Relaxed crystal structures

Sr3SnO (Pm-3m), no spin, relaxed in r2SCAN:
{"group": "Pm-3m", "cell": {"a": 5.146}, "sites": [["Sr", "3c", 0, 0.5, 0.5], ["Sn", "1a", 0, 0, 0], ["O", "1b", 0.5, 0.5, 0.5]]}

Eu3SiO (Pm-3m), relaxed in r2SCAN:
{"group": "Pm-3m", "cell": {"a": 4.89}, "sites": [["Eu", "3c", 0, 0.5, 0.5], ["Si", "1a", 0, 0, 0], ["O", "1b", 0.5, 0.5, 0.5]]}

Sr3SiO (Pm-3m), no spin, relaxed in r2SCAN:
{"group": "Pm-3m", "cell": {"a": 5.035}, "sites": [["Sr", "3c", 0, 0.5, 0.5], ["Si", "1a", 0, 0, 0], ["O", "1b", 0.5, 0.5, 0.5]]}

Eu3Pb (Pm-3m), relaxed in r2SCAN:
{"group": "Pm-3m", "cell": {"a": 5.093}, "sites": [["Eu", "3c", 0, 0.5, 0.5], ["Pb", "1a", 0, 0, 0]]}

Eu3Sn (Pm-3m), relaxed in r2SCAN:
{"group": "Pm-3m", "cell": {"a": 5.042}, "sites": [["Eu", "3c", 0, 0.5, 0.5], ["Sn", "1a", 0, 0, 0]]}
